Relaxed surfaces of Ti2O3 (Immm)

Miller indices refer to the conventional cell with roughly a = 3.1 Å, b = 3.8 Å, c = 9.6 Å. A slab's termination, or an adsorbate's site, needn't be the most stable one. Unless it was free, the lattice is the bulk crystal's, which may come from another functional.

A (010) slab with CO added as an adsorbate (1 C, 25 O and 16 Ti atoms), relaxed in r2SCAN+U with the first 10 atoms held:
42
Lattice="6.125 0 0 0 9.5987 0 0 0 20.4528" pbc="T T F"
O 3.053 4.797 5.761
O 6.102 4.804 5.765
O 3.048 2.12 6.126
O 6.119 2.122 6.111
O 0.007 7.472 6.106
O 3.06 7.463 6.123
Ti 4.581 3.404 6.24
Ti 1.528 6.177 6.229
Ti 4.587 6.208 6.176
Ti 1.522 3.422 6.256
O 1.524 0.013 7.915
Ti 3.051 1.45 7.947
Ti 6.119 1.456 7.938
Ti 3.074 8.17 7.908
Ti 6.105 8.16 7.898
O 4.59 0.018 7.984
O 1.525 2.995 8.087
O 4.583 3.041 8.058
O 1.531 6.59 8.056
O 4.599 6.63 8.095
O 0.01 1.99 9.893
O 3.025 1.964 9.9
O 0 7.697 9.863
O 3.074 7.702 9.858
Ti 1.512 3.433 10.031
O 0.05 4.779 10.044
O 2.986 4.779 10.029
Ti 4.588 6.236 10.037
Ti 1.521 6.27 10.067
Ti 4.569 3.323 10.164
O 1.559 0.032 11.007
O 4.595 0.034 11.722
Ti 0.006 8.312 11.682
Ti 3.036 8.279 11.672
Ti 0.069 1.34 11.816
Ti 2.876 1.346 11.829
O 1.523 2.819 11.777
O 4.571 6.99 11.83
O 4.522 2.617 11.915
O 1.547 6.987 11.857
C 1.229 0.357 13.187
O 2.451 9.566 13.376

A (010) slab with CO added as an adsorbate (1 C, 25 O and 16 Ti atoms), relaxed in r2SCAN+U with the first 10 atoms held:
42
Lattice="6.125 0 0 0 9.5987 0 0 0 20.4528" pbc="T T F"
O 3.053 4.797 5.761
O 6.102 4.804 5.765
O 3.048 2.12 6.126
O 6.119 2.122 6.111
O 0.007 7.472 6.106
O 3.06 7.463 6.123
Ti 4.581 3.404 6.24
Ti 1.528 6.177 6.229
Ti 4.587 6.208 6.176
Ti 1.522 3.422 6.256
Ti 0.009 8.232 7.845
Ti 3.076 8.201 7.93
O 4.588 0.044 7.977
O 1.532 0.057 7.988
Ti 3.058 1.488 7.956
Ti 6.091 1.5 7.998
O 4.563 3.026 8.034
O 1.512 2.999 8.081
O 1.541 6.7 8.052
O 4.635 6.703 8.062
O 0.048 4.868 9.835
O 3.037 4.833 9.923
Ti 4.624 6.23 9.95
O 3.126 7.714 9.894
O 0.09 7.809 9.853
O 3.04 1.955 9.996
O 5.965 1.982 9.985
Ti 1.599 6.218 9.968
Ti 1.426 3.391 10.072
Ti 4.557 3.435 10.094
Ti 0.139 8.201 11.605
O 1.591 6.916 11.823
O 4.812 6.948 11.843
Ti 3.237 8.111 11.804
O 4.952 9.502 11.791
Ti 2.782 1.534 11.874
O 1.416 2.754 11.944
C 4.854 3.923 12
O 1.774 9.492 12.001
Ti 5.592 1.871 12.145
O 5.306 3.896 13.103
O 3.932 1.689 13.193

A (010) slab with CO added as an adsorbate (1 C, 25 O and 16 Ti atoms), relaxed in r2SCAN+U with the first 10 atoms held:
42
Lattice="6.125 0 0 0 9.5987 0 0 0 20.4528" pbc="T T F"
O 3.053 4.797 5.761
O 6.102 4.804 5.765
O 3.048 2.12 6.126
O 6.119 2.122 6.111
O 0.007 7.472 6.106
O 3.06 7.463 6.123
Ti 4.581 3.404 6.24
Ti 1.528 6.177 6.229
Ti 4.587 6.208 6.176
Ti 1.522 3.422 6.256
Ti 3.057 1.413 7.899
Ti 6.123 1.415 7.896
Ti 3.064 8.163 7.91
O 1.528 9.592 7.941
O 4.59 9.594 7.94
Ti 6.119 8.143 7.957
O 1.525 2.984 8.068
O 4.59 2.97 8.063
O 1.53 6.615 8.069
O 4.59 6.639 8.063
O 3.055 1.81 9.884
O 6.121 1.816 9.888
O 6.122 7.743 9.925
O 3.05 7.76 9.889
O 3.056 4.794 10.017
O 6.119 4.791 10.023
Ti 1.509 6.232 10.038
Ti 4.6 6.238 10.018
Ti 1.529 3.374 10.068
Ti 4.584 3.371 10.061
Ti 0.002 1.363 11.702
Ti 3.062 1.358 11.687
Ti 3.057 8.236 11.7
O 1.533 2.664 11.845
O 4.594 2.662 11.841
O 1.547 6.892 11.871
O 4.553 6.888 11.86
Ti 6.114 8.039 11.944
O 1.543 9.579 12.138
O 4.592 9.57 12.139
C 0.005 7.747 14.163
O 0.015 7.433 15.251

A (010) slab with CO added as an adsorbate (1 C, 25 O and 16 Ti atoms), relaxed in r2SCAN+U with the first 10 atoms held:
42
Lattice="6.125 0 0 0 9.5987 0 0 0 20.4528" pbc="T T F"
O 3.053 4.797 5.761
O 6.102 4.804 5.765
O 3.048 2.12 6.126
O 6.119 2.122 6.111
O 0.007 7.472 6.106
O 3.06 7.463 6.123
Ti 4.581 3.404 6.24
Ti 1.528 6.177 6.229
Ti 4.587 6.208 6.176
Ti 1.522 3.422 6.256
O 4.583 0.007 7.948
Ti 3.056 1.417 7.879
Ti 3.063 8.173 7.879
O 1.536 0.004 7.96
Ti 6.122 1.442 7.961
Ti 6.12 8.147 7.975
O 1.529 3.005 8.071
O 4.586 2.99 8.066
O 1.54 6.618 8.07
O 4.578 6.641 8.064
O 3.053 1.873 9.865
O 6.118 1.88 9.923
O 3.053 7.75 9.88
O 6.123 7.726 9.908
O 3.057 4.807 10.047
O 6.121 4.805 10
Ti 1.492 6.239 10.043
Ti 4.618 6.243 10.017
Ti 1.499 3.378 10.062
Ti 4.614 3.377 10.054
Ti 3.057 1.479 11.636
Ti 3.063 8.111 11.646
O 1.754 0.009 11.776
O 4.364 0.01 11.769
Ti 6.119 1.315 11.909
O 1.606 2.673 11.874
O 4.506 2.673 11.871
O 1.613 6.926 11.886
O 4.51 6.925 11.875
Ti 6.121 8.257 11.965
C 6.119 9.45 13.626
O 6.112 0.961 14.086

A (010) slab with CO added as an adsorbate (1 C, 25 O and 16 Ti atoms), relaxed in r2SCAN+U with the first 10 atoms held:
42
Lattice="6.125 0 0 0 9.5987 0 0 0 20.4528" pbc="T T F"
O 3.053 4.797 5.761
O 6.102 4.804 5.765
O 3.048 2.12 6.126
O 6.119 2.122 6.111
O 0.007 7.472 6.106
O 3.06 7.463 6.123
Ti 4.581 3.404 6.24
Ti 1.528 6.177 6.229
Ti 4.587 6.208 6.176
Ti 1.522 3.422 6.256
Ti 3.06 1.406 7.875
Ti 3.06 8.161 7.881
Ti 6.119 1.433 7.956
O 1.535 6.601 8.042
Ti 0.006 8.126 7.967
O 1.534 9.594 7.958
O 4.588 9.589 7.962
O 1.529 2.989 8.072
O 4.583 2.991 8.076
O 4.585 6.635 8.077
O 3.059 1.859 9.858
O 6.1 1.872 9.92
O 0.066 7.673 9.926
O 3.034 7.725 9.878
Ti 4.619 3.389 10.05
O 3.018 4.821 10.045
Ti 4.646 6.235 10.026
Ti 1.485 3.328 10.063
O 0.019 4.795 10.069
Ti 1.553 6.233 10.067
Ti 3.066 1.455 11.63
Ti 3.037 8.068 11.67
O 1.745 0.002 11.762
O 4.353 9.595 11.782
Ti 6.109 1.304 11.922
O 1.604 2.649 11.869
O 4.504 2.678 11.857
O 4.511 6.908 11.87
O 1.581 6.962 12
Ti 6.124 8.25 11.996
C 6.103 9.455 13.64
O 6.096 0.974 14.089

A (010) slab (24 O and 16 Ti atoms), relaxed in r2SCAN+U with the first 10 atoms held:
40
Lattice="6.125 0 0 0 9.5987 0 0 0 20.4528" pbc="T T F"
O 3.053 4.797 5.761
O 6.102 4.804 5.765
O 3.048 2.12 6.126
O 6.119 2.122 6.111
O 0.007 7.472 6.106
O 3.06 7.463 6.123
Ti 4.581 3.404 6.24
Ti 1.528 6.177 6.229
Ti 4.587 6.208 6.176
Ti 1.522 3.422 6.256
O 1.524 0.002 7.935
O 4.594 0.006 7.941
Ti 3.057 1.413 7.892
Ti 6.123 1.436 7.926
Ti 3.064 8.177 7.894
Ti 6.118 8.155 7.929
O 1.533 2.998 8.07
O 4.582 2.982 8.065
O 1.535 6.624 8.068
O 4.585 6.65 8.064
O 3.051 1.787 9.883
O 6.118 1.873 9.899
O 6.123 7.738 9.902
O 3.052 7.827 9.883
O 3.056 4.803 10.037
O 6.12 4.803 10.032
Ti 4.589 6.244 10.03
Ti 1.523 3.37 10.067
Ti 4.589 3.369 10.062
Ti 1.524 6.239 10.053
Ti 3.057 1.296 11.665
Ti 3.058 8.298 11.667
Ti 6.118 1.444 11.803
O 4.549 6.946 11.843
Ti 6.119 8.143 11.81
O 1.562 2.653 11.856
O 4.549 2.654 11.852
O 1.564 6.945 11.853
O 1.511 0.001 12.17
O 4.607 9.597 12.168

A (010) slab with H2O added as an adsorbate (2 H, 25 O and 16 Ti atoms), relaxed in r2SCAN+U with the first 10 atoms held:
43
Lattice="6.125 0 0 0 9.5987 0 0 0 20.4528" pbc="T T F"
O 3.053 4.797 5.761
O 6.102 4.804 5.765
O 3.048 2.12 6.126
O 6.119 2.122 6.111
O 0.007 7.472 6.106
O 3.06 7.463 6.123
Ti 4.581 3.404 6.24
Ti 1.528 6.177 6.229
Ti 4.587 6.208 6.176
Ti 1.522 3.422 6.256
Ti 3.054 1.451 7.938
Ti 3.066 8.172 7.938
Ti 6.114 8.192 7.875
O 1.527 0.025 7.953
O 4.592 0.036 7.992
Ti 6.124 1.471 7.961
O 1.51 3.022 8.038
O 4.598 2.992 8.083
O 1.511 6.639 8.061
O 4.608 6.658 8.069
O 3.012 1.938 9.928
O 3.053 7.711 9.878
O 0.002 7.822 9.877
O 0.085 1.947 10.005
Ti 1.539 3.393 9.996
O 3.026 4.787 10.045
O 6.108 4.821 10.035
Ti 4.582 6.211 10.008
Ti 1.522 6.265 10.037
Ti 4.622 3.367 10.096
Ti 0.003 8.269 11.658
Ti 3.098 1.414 11.814
O 4.622 6.9 11.847
Ti 3.079 8.091 11.797
O 4.531 2.732 11.912
O 1.49 6.901 11.861
O 1.644 0.018 12.009
O 1.553 2.892 12.03
O 4.547 9.575 11.967
Ti 6.094 1.414 12.074
H 1.53 3.536 12.744
O 0.059 1.399 13.94
H 5.697 1.98 14.527

A (010) slab with H2O added as an adsorbate (2 H, 25 O and 16 Ti atoms), relaxed in r2SCAN+U with the first 10 atoms held:
43
Lattice="6.125 0 0 0 9.5987 0 0 0 20.4528" pbc="T T F"
O 3.053 4.797 5.761
O 6.102 4.804 5.765
O 3.048 2.12 6.126
O 6.119 2.122 6.111
O 0.007 7.472 6.106
O 3.06 7.463 6.123
Ti 4.581 3.404 6.24
Ti 1.528 6.177 6.229
Ti 4.587 6.208 6.176
Ti 1.522 3.422 6.256
Ti 3.052 1.454 7.933
Ti 3.069 8.176 7.933
Ti 6.117 8.195 7.877
O 1.53 0.027 7.952
O 4.586 0.035 7.981
Ti 6.119 1.469 7.972
O 1.518 3.02 8.04
O 4.589 3 8.083
O 1.517 6.647 8.066
O 4.618 6.66 8.072
O 2.949 1.974 9.912
O 3.073 7.719 9.884
O 0.016 7.829 9.876
O 0.008 1.9 9.992
Ti 1.457 3.407 9.996
O 3.061 4.836 10.041
Ti 4.588 6.225 10.011
Ti 1.555 6.276 10.032
Ti 4.568 3.37 10.088
O 0.023 4.792 10.064
Ti 0.004 8.279 11.657
Ti 3.065 1.41 11.794
Ti 3.084 8.082 11.809
O 4.489 2.734 11.904
O 1.504 6.918 11.869
O 4.65 6.896 11.85
O 1.624 0.029 11.994
Ti 6.066 1.416 12.048
O 1.532 2.885 12.015
O 4.519 9.571 11.954
H 1.589 3.52 12.733
O 0.025 1.408 13.918
H 5.629 1.986 14.479

A (010) slab with H2O added as an adsorbate (2 H, 25 O and 16 Ti atoms), relaxed in r2SCAN+U with the first 10 atoms held:
43
Lattice="6.125 0 0 0 9.5987 0 0 0 20.4528" pbc="T T F"
O 3.053 4.797 5.761
O 6.102 4.804 5.765
O 3.048 2.12 6.126
O 6.119 2.122 6.111
O 0.007 7.472 6.106
O 3.06 7.463 6.123
Ti 4.581 3.404 6.24
Ti 1.528 6.177 6.229
Ti 4.587 6.208 6.176
Ti 1.522 3.422 6.256
O 1.527 0.002 7.94
O 4.592 0.004 7.948
Ti 3.057 1.415 7.899
Ti 6.122 1.43 7.917
Ti 3.064 8.157 7.934
Ti 6.118 8.165 7.9
O 1.52 2.987 8.07
O 4.595 2.972 8.066
O 1.52 6.62 8.062
O 4.6 6.647 8.06
O 3.055 1.831 9.877
O 6.119 1.822 9.931
O 3.051 7.746 9.896
O -0.001 7.786 9.893
O 3.056 4.804 10.009
O 6.119 4.802 10.023
Ti 1.531 6.241 10.05
Ti 4.582 6.244 10.025
Ti 1.518 3.385 10.062
Ti 4.594 3.384 10.054
Ti 3.06 1.373 11.675
Ti 6.118 8.233 11.721
Ti 6.123 1.394 11.789
O 4.594 6.927 11.841
Ti 3.059 8.179 11.788
O 1.575 2.715 11.855
O 4.547 2.715 11.851
O 1.511 6.924 11.852
O 1.555 9.594 12.165
O 4.572 9.597 12.166
H 5.358 2.719 13.733
H 0.752 2.711 13.757
O 6.112 2.134 13.919

A (010) slab (24 O and 16 Ti atoms), relaxed in r2SCAN+U with the first 10 atoms held:
40
Lattice="6.125 0 0 0 9.5987 0 0 0 20.4528" pbc="T T F"
O 3.053 4.797 5.761
O 6.102 4.804 5.765
O 3.048 2.12 6.126
O 6.119 2.122 6.111
O 0.007 7.472 6.106
O 3.06 7.463 6.123
Ti 4.581 3.404 6.24
Ti 1.528 6.177 6.229
Ti 4.587 6.208 6.176
Ti 1.522 3.422 6.256
O 1.528 0.002 7.939
Ti 3.056 1.431 7.935
Ti 6.123 1.421 7.891
Ti 3.064 8.158 7.942
Ti 6.117 8.168 7.89
O 4.59 0.005 7.95
O 1.515 2.997 8.069
O 4.6 2.982 8.065
O 1.517 6.623 8.065
O 4.603 6.649 8.066
O 6.12 1.807 9.891
O 3.053 1.875 9.899
O 3.052 7.735 9.9
O 0.001 7.803 9.893
O 3.058 4.802 10.014
O 6.119 4.801 10.033
Ti 1.53 6.234 10.05
Ti 4.586 6.236 10.02
Ti 1.532 3.374 10.067
Ti 4.585 3.373 10.051
Ti 6.124 1.356 11.693
Ti 6.123 8.238 11.695
Ti 3.064 1.448 11.804
O 4.602 6.923 11.849
Ti 3.065 8.133 11.813
O 1.509 2.677 11.862
O 4.605 2.674 11.855
O 1.505 6.916 11.858
O 4.579 0 12.178
O 1.567 9.596 12.169
